Relaxed surfaces of SrCa3Lu8O16 (Pm)

Miller indices refer to the conventional cell with roughly a = 9.8 Å, b = 3.3 Å, c = 11.6 Å, beta = 90.0°. A slab's termination, or an adsorbate's site, needn't be the most stable one. Unless it was free, the lattice is the bulk crystal's, which may come from another functional.

A (001) slab (3 Ca, 8 Lu, 16 O and 1 Sr atoms), relaxed in r2SCAN with the first 12 atoms held:
28
Lattice="3.2959 0 0 0 9.7686 0 0 0 26.0932" pbc="T T F"
O 1.648 8.986 11.022
Lu 0 0.728 11.404
Lu 1.648 4.14 11.416
Ca 0 7.294 11.878
O 1.648 2.054 12.126
O 0 4.73 12.673
O 0 9.595 13.404
O 1.648 6.95 13.826
Sr 0 2.426 14.189
Lu 1.648 8.985 14.647
Lu 0 5.676 14.669
O 1.648 4.191 15.085
O 1.648 4.578 7.86
O 0 7.665 8.316
Ca 1.648 2.538 8.662
Lu 0 5.539 8.762
Lu 1.648 8.822 8.907
O 0 0.725 9.033
O 0 3.501 10.003
O 1.648 6.118 10.434
O 1.648 1.151 15.693
O 0 8.283 16.044
O 0 5.611 17.123
Lu 1.648 3.973 17.201
Lu 0 0.635 17.32
Ca 1.648 7.4 17.453
O 0 2.767 17.724
O 1.648 9.435 18.23

A (001) slab (3 Ca, 8 Lu, 16 O and 1 Sr atoms), relaxed in r2SCAN with the first 12 atoms held:
28
Lattice="3.2959 0 0 0 9.7686 0 0 0 26.2693" pbc="T T F"
O 0 5.693 11.208
Lu 0 0.754 11.518
Lu 1.648 4.171 11.587
Ca 1.648 7.406 11.955
O 0 2.812 12.317
O 1.648 0.051 12.689
O 1.648 4.973 13.596
O 0 7.695 13.953
Ca 1.648 2.523 14.337
Lu 1.648 9.02 14.704
Lu 0 5.659 14.776
O 0 0.781 15.079
O 0 0.226 7.877
O 1.648 6.998 8.383
Sr 0 2.424 8.605
Lu 1.648 9.099 8.831
Lu 0 5.925 9.097
O 1.648 4.268 9.219
O 1.648 1.361 10.091
O 0 8.497 10.494
O 0 3.655 15.776
O 1.648 6.314 16.18
O 1.648 9.074 17.107
Lu 0 0.972 17.208
Lu 1.648 4.25 17.431
Ca 0 7.271 17.524
O 1.648 2.117 17.835
O 0 5.225 18.323

A (100) slab (6 Ca, 16 Lu, 32 O and 2 Sr atoms), relaxed in r2SCAN with the first 32 atoms held:
56
Lattice="3.2959 0 0 0 11.6002 0 0 0 34.8371" pbc="T T F"
O 1.648 9.618 12.129
Sr 0 7.556 12.506
Ca 1.648 1.704 12.591
O 0 3.724 12.874
O 0 0.26 13.704
Lu 1.648 4.457 14.232
Lu 1.648 10.332 14.214
O 1.648 6.663 14.273
O 0 9.076 14.806
O 1.648 2.45 15.038
Lu 0 1.271 15.727
O 0 4.839 15.754
Lu 0 7.082 15.758
O 1.648 11.331 16.225
O 1.648 7.928 17.029
Ca 0 9.877 17.369
Ca 1.648 4.096 17.469
O 0 2.099 17.761
O 0 5.594 18.539
Lu 1.648 1.351 19.088
Lu 1.648 7.112 19.066
O 1.648 10.737 19.059
O 0 8.356 19.674
O 1.648 3.368 19.883
O 0 0.979 20.618
Lu 0 4.541 20.584
Lu 0 10.358 20.57
O 1.648 6.055 21.054
O 1.648 9.64 21.898
Sr 0 7.578 22.275
Ca 1.648 1.725 22.359
O 0 3.746 22.643
Ca 1.648 3.894 7.967
O 0 2.296 8.086
O 0 5.528 8.664
Lu 1.648 1.285 9.31
Lu 1.648 7.017 9.372
O 1.648 10.791 9.365
O 0 8.181 9.942
O 1.648 3.355 10.208
Lu 0 10.319 10.647
O 0 1.001 10.869
Lu 0 4.463 10.865
O 1.648 6.03 11.237
O 0 0.273 23.535
Lu 1.648 10.308 23.93
O 1.648 6.744 24.042
Lu 1.648 4.479 24.129
O 0 9.146 24.563
O 1.648 2.356 24.792
Lu 0 1.235 25.408
O 0 4.924 25.444
Lu 0 7.025 25.549
O 1.648 11.334 26.106
O 1.648 8.091 26.743
Ca 0 9.685 26.807

A (30-2) slab (12 Ca, 32 Lu, 64 O and 4 Sr atoms), relaxed in r2SCAN with the first 44 atoms held:
112
Lattice="3.2959 0 0 0 39.8717 0 0 0 26.7657" pbc="T T F"
O 1.648 26.51 11.506
Ca 0 24.682 11.791
Lu 0 28.096 11.827
O 1.648 29.461 11.804
Ca 1.648 4.713 11.887
Lu 0 8.155 11.859
Lu 1.648 21.44 11.916
Lu 1.648 1.527 11.954
O 0 10.359 12.007
Lu 0 18.454 11.979
Lu 0 38.412 11.975
Lu 1.648 11.745 12.106
Ca 1.648 15.13 12.147
Lu 1.648 31.606 12.085
Sr 0 35.153 12.099
O 0 13.326 12.41
O 1.648 37.135 12.78
O 0 0.453 13.105
O 1.648 19.544 13.13
O 0 22.226 13.055
O 1.648 33.509 13.201
O 1.648 8.27 13.382
O 0 16.753 13.384
O 1.648 2.896 13.635
O 0 5.495 13.554
O 0 31.193 13.598
O 1.648 24.603 13.685
O 0 27.821 14.006
O 1.648 11.63 14.348
Ca 0 9.802 14.633
O 1.648 14.582 14.646
Lu 0 13.216 14.669
Ca 1.648 29.705 14.729
Lu 0 33.147 14.701
Lu 0 3.574 14.821
Lu 1.648 6.56 14.758
Lu 0 23.533 14.817
Lu 1.648 26.519 14.796
O 0 35.351 14.849
Lu 1.648 16.726 14.927
Sr 0 20.273 14.941
Lu 1.648 36.736 14.948
Ca 1.648 0.251 14.989
O 0 38.318 15.252
O 0 35.132 8.073
O 0 7.701 8.268
O 1.648 14.49 8.267
O 1.648 21.818 8.333
O 1.648 31.99 8.298
O 0 17.876 8.478
O 1.648 1.473 8.733
O 1.648 4.452 8.867
Lu 0 33.121 8.95
Lu 0 3.143 8.99
Ca 1.648 19.591 8.993
Lu 1.648 36.041 9.038
Lu 1.648 16.537 9.073
O 0 25.169 9.085
Lu 1.648 6.732 9.155
Lu 0 22.8 9.169
Ca 0 39.799 9.202
Sr 0 9.949 9.27
Lu 0 13.605 9.256
Lu 1.648 26.485 9.356
Ca 1.648 30.091 9.419
O 0 28.15 9.491
O 1.648 12.015 9.811
O 0 37.356 9.952
O 1.648 34.392 10.347
O 1.648 8.593 10.448
O 0 15.393 10.39
O 0 20.559 10.607
O 0 31.544 10.618
O 0 6.159 10.839
O 1.648 17.836 10.829
O 1.648 23.33 10.752
O 1.648 39.493 10.911
O 0 2.765 11.094
O 1.648 22.327 15.736
O 0 7.255 15.901
O 0 25.413 15.887
O 0 1.654 15.981
O 1.648 18.662 15.991
O 1.648 4.454 16.13
O 1.648 33.325 16.179
O 0 16.232 16.343
O 1.648 9.68 16.414
O 0 30.452 16.351
O 1.648 27.549 16.793
O 0 13.089 16.982
Ca 0 34.726 17.328
O 1.648 36.669 17.263
Ca 1.648 15.026 17.417
Lu 0 38.325 17.401
Lu 1.648 11.475 17.538
Lu 1.648 2.104 17.582
Lu 0 18.106 17.626
Ca 1.648 25.04 17.566
O 1.648 39.642 17.648
Lu 0 8.563 17.696
Lu 0 28.823 17.689
O 0 20.503 17.839
Lu 1.648 21.85 17.82
Lu 1.648 31.731 17.82
Sr 0 5.417 17.903
O 0 23.506 18.103
O 1.648 7.272 18.352
O 0 3.021 18.482
O 0 10.601 18.521
O 1.648 17.096 18.481
O 0 32.848 18.478
O 1.648 29.736 18.668

A (20-1) slab (9 Ca, 24 Lu, 48 O and 3 Sr atoms), relaxed in r2SCAN with the first 39 atoms held:
84
Lattice="3.2959 0 0 0 25.153 0 0 0 29.7666" pbc="T T F"
Lu 0 3.875 12.035
O 0 16.716 12.205
Ca 1.648 0.591 12.578
O 0 7.745 12.678
Lu 1.648 22.376 12.92
O 1.648 10.177 13.036
O 0 13.411 12.991
O 0 20.988 12.978
O 0 23.981 13.043
O 1.648 5.088 13.056
Lu 0 18.781 13.08
Ca 1.648 15.365 13.497
O 0 2.343 13.624
Lu 1.648 12.206 13.924
Lu 0 9.242 14.282
O 1.648 19.067 14.58
Sr 0 6.017 14.773
O 1.648 0.329 15.123
O 0 16.33 15.065
Lu 1.648 2.491 15.16
O 1.648 8.064 15.226
O 0 11.269 15.189
O 1.648 22.515 15.161
Lu 0 24.128 15.301
O 1.648 13.756 15.439
Ca 0 20.731 15.65
O 1.648 4.509 16.054
Lu 1.648 17.524 16.141
Lu 0 14.565 16.541
O 0 2.252 16.71
Ca 1.648 11.281 17.083
O 0 18.434 17.184
Lu 1.648 7.912 17.425
O 0 6.525 17.483
O 0 9.518 17.549
O 1.648 20.867 17.541
O 0 24.1 17.496
Lu 0 4.318 17.585
O 1.648 15.778 17.561
O 1.648 6.782 7.982
O 0 10.116 8.253
O 0 13.154 8.424
Ca 1.648 14.916 8.409
Lu 1.648 11.426 8.484
O 0 2.918 8.584
Lu 0 7.853 8.702
O 1.648 24.695 8.765
Ca 1.648 4.7 8.934
O 0 16.465 9.162
Lu 1.648 1.699 9.34
Lu 0 23.986 9.846
O 1.648 8.536 10.233
O 0 5.808 10.416
Sr 0 20.579 10.413
O 1.648 11.727 10.564
Lu 1.648 16.881 10.65
O 1.648 22.389 10.582
O 1.648 14.643 10.671
O 0 0.689 10.769
O 1.648 3.157 10.93
Lu 0 13.3 10.859
Ca 0 9.857 11.252
O 1.648 18.981 11.37
Lu 1.648 6.827 11.632
O 0 12.818 17.885
Ca 1.648 0.901 18.037
Lu 1.648 22.892 18.677
Lu 0 19.95 18.858
O 1.648 4.796 19.001
Sr 0 16.851 19.381
Lu 1.648 13.377 19.492
O 0 2.147 19.551
O 1.648 18.624 19.628
O 0 21.931 19.616
O 1.648 8.199 19.713
Lu 0 9.765 19.686
O 1.648 11.145 19.771
O 1.648 24.706 19.91
Ca 0 6.212 20.013
O 0 14.447 20.176
Lu 1.648 3.379 20.837
Lu 0 0.531 20.982
O 0 4.595 21.389
O 1.648 1.526 21.911
